Relaxed structures from a DFT study of SiF2CH3 adsorbed on Co/Si-terminated CoSi(100)

They can include metastable forms and reference structures, such as a clean host or a free molecule. Learned potentials proposed many of the starting structures, and made any amorphous part.

A slab (CCo48F2H3Si49), relaxed in rev-vdW-DF2 with the first 48 atoms held:
103
Lattice="12.4992 0 0 -3.1248 9.3744 0 0 0 25" pbc="T T F"
Co 0 2.219 6
Co 6.25 2.219 6
Co 3.125 5.344 6
Co 9.374 5.344 6
Co 0 8.469 6
Co 6.25 8.469 6
Si 0.983 0 6.055
Si 7.232 0 6.055
Si 4.107 3.125 6.055
Si 10.357 3.125 6.055
Si 0.983 6.25 6.055
Si 7.232 6.25 6.055
Si 4.687 0.58 6.874
Si 10.937 0.58 6.874
Co 2.468 1.562 6.929
Co 8.718 1.562 6.929
Si 1.562 3.704 6.874
Si 7.812 3.704 6.874
Co -0.657 4.687 6.929
Co 5.593 4.687 6.929
Si -1.562 6.829 6.874
Si 4.687 6.829 6.874
Co 2.468 7.812 6.929
Co 8.718 7.812 6.929
Co 4.687 2.468 8.21
Co 10.937 2.468 8.21
Co 1.562 5.593 8.21
Co 7.812 5.593 8.21
Co -1.562 8.718 8.21
Co 4.687 8.718 8.21
Si 0.58 1.562 8.264
Si 6.829 1.562 8.264
Si 3.704 4.687 8.264
Si 9.954 4.687 8.264
Si 0.58 7.812 8.264
Si 6.829 7.812 8.264
Co 5.344 0 9.139
Co 11.594 0 9.139
Si 3.125 0.983 9.084
Si 9.374 0.983 9.084
Co 2.219 3.125 9.139
Co 8.469 3.125 9.139
Si 0 4.107 9.084
Si 6.25 4.107 9.084
Co -0.906 6.25 9.139
Co 5.344 6.25 9.139
Si 3.125 7.232 9.084
Si 9.374 7.232 9.084
Co 0.01 2.222 10.427
Co 6.262 2.218 10.428
Co 3.137 5.341 10.427
Co 9.386 5.342 10.417
Co 0.019 8.472 10.419
Co 6.263 8.463 10.43
Si 0.987 0.001 10.482
Si 4.108 3.125 10.496
Si 10.357 3.125 10.497
Si 7.235 6.243 10.499
Si 0.981 6.253 10.494
Si 4.107 9.372 10.493
Si 4.694 0.57 11.308
Si 10.948 0.563 11.307
Co 2.484 1.538 11.309
Co 8.736 1.534 11.312
Si 1.562 3.691 11.311
Si 7.824 3.697 11.306
Co -0.65 4.675 11.322
Co 5.615 4.661 11.316
Si -1.545 6.822 11.294
Si 4.692 6.817 11.307
Co 2.481 7.788 11.313
Co 8.735 7.782 11.312
Co 4.731 2.491 12.616
Co 10.989 2.476 12.613
Co 1.604 5.608 12.6
Co 7.88 5.616 12.627
Co -1.517 8.734 12.581
Co 4.733 8.737 12.61
Si 0.612 1.535 12.844
Si 6.857 1.545 12.843
Si 3.726 4.667 12.838
Si 6.854 7.787 12.838
Si 10.005 4.657 12.88
Si 0.605 7.784 12.883
Co 2.201 3.07 13.419
Co 8.47 3.067 13.404
Co 5.334 6.193 13.415
Co 2.208 9.325 13.414
Co 8.478 9.296 13.421
Si 3.217 0.938 13.473
Si 9.476 0.937 13.469
Si 0.083 4.086 13.507
Si 6.356 4.07 13.473
Co -0.882 6.166 13.477
Si 3.215 7.197 13.473
Si 9.507 7.179 13.46
Si -0.857 6.462 15.71
F -1.135 8.016 16.118
H 1.569 6.544 16.242
F 10.43 5.662 16.442
H 0.895 4.926 16.57
C 0.7 6.006 16.648
H 0.581 6.274 17.709

A slab (CCo48F2H3Si49), relaxed in rev-vdW-DF2 with the first 48 atoms held:
103
Lattice="12.4992 0 0 -3.1248 9.3744 0 0 0 25" pbc="T T F"
Co 0 2.219 6
Co 6.25 2.219 6
Co 3.125 5.344 6
Co 9.374 5.344 6
Co 0 8.469 6
Co 6.25 8.469 6
Si 0.983 0 6.055
Si 7.232 0 6.055
Si 4.107 3.125 6.055
Si 10.357 3.125 6.055
Si 0.983 6.25 6.055
Si 7.232 6.25 6.055
Si 4.687 0.58 6.874
Si 10.937 0.58 6.874
Co 2.468 1.562 6.929
Co 8.718 1.562 6.929
Si 1.562 3.704 6.874
Si 7.812 3.704 6.874
Co -0.657 4.687 6.929
Co 5.593 4.687 6.929
Si -1.562 6.829 6.874
Si 4.687 6.829 6.874
Co 2.468 7.812 6.929
Co 8.718 7.812 6.929
Co 4.687 2.468 8.21
Co 10.937 2.468 8.21
Co 1.562 5.593 8.21
Co 7.812 5.593 8.21
Co -1.562 8.718 8.21
Co 4.687 8.718 8.21
Si 0.58 1.562 8.264
Si 6.829 1.562 8.264
Si 3.704 4.687 8.264
Si 9.954 4.687 8.264
Si 0.58 7.812 8.264
Si 6.829 7.812 8.264
Co 5.344 0 9.139
Co 11.594 0 9.139
Si 3.125 0.983 9.084
Si 9.374 0.983 9.084
Co 2.219 3.125 9.139
Co 8.469 3.125 9.139
Si 0 4.107 9.084
Si 6.25 4.107 9.084
Co -0.906 6.25 9.139
Co 5.344 6.25 9.139
Si 3.125 7.232 9.084
Si 9.374 7.232 9.084
Co 0.012 2.216 10.427
Co 6.261 2.217 10.417
Co 3.138 5.338 10.43
Co 9.394 5.347 10.42
Co 0.012 8.468 10.428
Co 6.259 8.472 10.428
Si 0.983 0 10.496
Si 7.232 0 10.497
Si 4.11 3.118 10.499
Si 10.356 3.128 10.494
Si 0.983 6.247 10.493
Si 7.236 6.25 10.482
Si 4.699 0.572 11.306
Si 10.937 0.566 11.311
Co 2.49 1.536 11.316
Co 8.725 1.55 11.322
Si 1.567 3.692 11.307
Si 7.829 3.698 11.294
Co -0.644 4.663 11.313
Co 5.61 4.657 11.312
Si -1.556 6.819 11.308
Si 4.698 6.812 11.307
Co 2.486 7.783 11.312
Co 8.733 7.788 11.309
Co 4.755 2.491 12.627
Co 10.978 2.482 12.6
Co 1.608 5.612 12.61
Co 7.857 5.609 12.581
Co -1.518 8.741 12.616
Co 4.74 8.726 12.613
Si 0.601 1.542 12.838
Si 3.73 4.662 12.839
Si 0.608 7.794 12.843
Si 6.862 7.785 12.844
Si 6.88 1.532 12.88
Si 9.979 4.659 12.883
Co 2.209 3.068 13.415
Co -0.917 6.2 13.414
Co 5.353 6.171 13.421
Co 2.221 9.317 13.403
Co 8.45 9.319 13.419
Si 3.231 0.945 13.473
Si 9.457 0.961 13.506
Co 8.492 3.041 13.477
Si 0.09 4.072 13.473
Si 6.383 4.054 13.46
Si 3.226 7.186 13.469
Si 9.467 7.187 13.473
Si 8.519 3.337 15.71
F 8.251 4.893 16.117
H 10.945 3.406 16.243
F 7.302 2.545 16.443
H 10.263 1.792 16.571
C 10.072 2.873 16.648
H 9.955 3.142 17.709

A slab (CCo48F2H3Si49), relaxed in rev-vdW-DF2 with the first 48 atoms held:
103
Lattice="12.4992 0 0 -3.1248 9.3744 0 0 0 25" pbc="T T F"
Co 0 2.219 6
Co 6.25 2.219 6
Co 3.125 5.344 6
Co 9.374 5.344 6
Co 0 8.469 6
Co 6.25 8.469 6
Si 0.983 0 6.055
Si 7.232 0 6.055
Si 4.107 3.125 6.055
Si 10.357 3.125 6.055
Si 0.983 6.25 6.055
Si 7.232 6.25 6.055
Si 4.687 0.58 6.874
Si 10.937 0.58 6.874
Co 2.468 1.562 6.929
Co 8.718 1.562 6.929
Si 1.562 3.704 6.874
Si 7.812 3.704 6.874
Co -0.657 4.687 6.929
Co 5.593 4.687 6.929
Si -1.562 6.829 6.874
Si 4.687 6.829 6.874
Co 2.468 7.812 6.929
Co 8.718 7.812 6.929
Co 4.687 2.468 8.21
Co 10.937 2.468 8.21
Co 1.562 5.593 8.21
Co 7.812 5.593 8.21
Co -1.562 8.718 8.21
Co 4.687 8.718 8.21
Si 0.58 1.562 8.264
Si 6.829 1.562 8.264
Si 3.704 4.687 8.264
Si 9.954 4.687 8.264
Si 0.58 7.812 8.264
Si 6.829 7.812 8.264
Co 5.344 0 9.139
Co 11.594 0 9.139
Si 3.125 0.983 9.084
Si 9.374 0.983 9.084
Co 2.219 3.125 9.139
Co 8.469 3.125 9.139
Si 0 4.107 9.084
Si 6.25 4.107 9.084
Co -0.906 6.25 9.139
Co 5.344 6.25 9.139
Si 3.125 7.232 9.084
Si 9.374 7.232 9.084
Co 0.013 2.213 10.43
Co 6.269 2.222 10.419
Co 3.134 5.347 10.428
Co 9.386 5.343 10.427
Co 0.009 8.466 10.418
Co 6.263 8.466 10.425
Si 7.231 0.004 10.493
Si 4.111 3.126 10.482
Si 10.357 3.122 10.494
Si 0.983 6.249 10.498
Si 7.233 6.25 10.495
Si -2.14 9.368 10.499
Si 4.704 0.574 11.292
Si 10.942 0.567 11.307
Co 2.485 1.532 11.314
Co 8.731 1.538 11.312
Si 1.572 3.688 11.308
Si 7.82 3.695 11.308
Co -0.639 4.658 11.312
Co 5.609 4.663 11.309
Si -1.551 6.822 11.305
Si 4.688 6.815 11.312
Co 2.475 7.799 11.324
Co 8.74 7.785 11.316
Co 4.732 2.485 12.581
Co 10.982 2.486 12.611
Co 1.615 5.601 12.615
Co 7.856 5.615 12.616
Co -1.496 8.74 12.627
Co 4.731 8.732 12.595
Si 0.605 1.538 12.841
Si 3.737 4.662 12.843
Si 9.982 4.668 12.845
Si 6.852 7.792 12.839
Si 6.854 1.534 12.883
Si 0.628 7.782 12.871
Co 2.227 3.05 13.421
Co 8.458 3.074 13.413
Co -0.904 6.193 13.402
Co 5.327 6.194 13.42
Co 8.458 9.317 13.415
Si 3.258 0.933 13.462
Si 9.462 0.944 13.476
Si 0.101 4.063 13.471
Si 6.342 4.061 13.471
Si 3.214 7.215 13.509
Si 9.48 7.193 13.473
Co 2.246 9.292 13.471
Si 5.553 0.229 15.693
F 5.248 1.772 16.121
F 7.085 0.026 16.205
H 0.296 8.695 16.58
H 1.598 7.484 16.677
C 1.362 8.55 16.813
H 1.535 8.821 17.866

A slab (CCo48F2H3Si49), relaxed in rev-vdW-DF2 with the first 48 atoms held:
103
Lattice="12.4992 0 0 -3.1248 9.3744 0 0 0 25" pbc="T T F"
Co 0 2.219 6
Co 6.25 2.219 6
Co 3.125 5.344 6
Co 9.374 5.344 6
Co 0 8.469 6
Co 6.25 8.469 6
Si 0.983 0 6.055
Si 7.232 0 6.055
Si 4.107 3.125 6.055
Si 10.357 3.125 6.055
Si 0.983 6.25 6.055
Si 7.232 6.25 6.055
Si 4.687 0.58 6.874
Si 10.937 0.58 6.874
Co 2.468 1.562 6.929
Co 8.718 1.562 6.929
Si 1.562 3.704 6.874
Si 7.812 3.704 6.874
Co -0.657 4.687 6.929
Co 5.593 4.687 6.929
Si -1.562 6.829 6.874
Si 4.687 6.829 6.874
Co 2.468 7.812 6.929
Co 8.718 7.812 6.929
Co 4.687 2.468 8.21
Co 10.937 2.468 8.21
Co 1.562 5.593 8.21
Co 7.812 5.593 8.21
Co -1.562 8.718 8.21
Co 4.687 8.718 8.21
Si 0.58 1.562 8.264
Si 6.829 1.562 8.264
Si 3.704 4.687 8.264
Si 9.954 4.687 8.264
Si 0.58 7.812 8.264
Si 6.829 7.812 8.264
Co 5.344 0 9.139
Co 11.594 0 9.139
Si 3.125 0.983 9.084
Si 9.374 0.983 9.084
Co 2.219 3.125 9.139
Co 8.469 3.125 9.139
Si 0 4.107 9.084
Si 6.25 4.107 9.084
Co -0.906 6.25 9.139
Co 5.344 6.25 9.139
Si 3.125 7.232 9.084
Si 9.374 7.232 9.084
Co 0.013 2.213 10.43
Co 6.269 2.222 10.419
Co 3.135 5.347 10.427
Co 9.386 5.343 10.428
Co 0.011 8.466 10.417
Co 6.262 8.466 10.427
Si 7.231 0.004 10.494
Si 4.112 3.125 10.482
Si 10.357 3.123 10.493
Si 0.983 6.25 10.497
Si 7.233 6.25 10.496
Si -2.14 9.368 10.498
Si 4.705 0.573 11.294
Si 10.942 0.567 11.307
Co 2.486 1.532 11.312
Co 8.731 1.538 11.313
Si 1.573 3.688 11.307
Si 7.819 3.695 11.308
Co -0.639 4.659 11.312
Co 5.609 4.663 11.309
Si -1.55 6.822 11.306
Si 4.687 6.815 11.311
Co 2.475 7.8 11.322
Co 8.74 7.785 11.316
Co 4.732 2.484 12.581
Co 10.983 2.487 12.61
Co 1.615 5.601 12.613
Co 7.856 5.616 12.616
Co -1.495 8.741 12.627
Co 4.729 8.732 12.6
Si 0.605 1.538 12.838
Si 3.737 4.66 12.844
Si 9.982 4.669 12.843
Si 6.851 7.792 12.838
Si 6.854 1.534 12.882
Si 0.63 7.781 12.879
Co 2.228 3.047 13.421
Co 8.458 3.075 13.414
Co -0.904 6.192 13.404
Co 5.326 6.194 13.419
Co 8.458 9.318 13.415
Si 3.258 0.929 13.46
Si 9.464 0.948 13.473
Si 0.102 4.062 13.469
Si 6.342 4.063 13.473
Si 3.208 7.211 13.507
Si 9.48 7.194 13.473
Co 2.242 9.291 13.478
Si 5.386 0.198 15.712
F 5.036 1.734 16.134
H 7.805 0.401 16.241
F 1.091 8.709 16.441
H 4.096 8.119 16.544
C 3.842 9.185 16.64
H 6.836 0.056 17.705
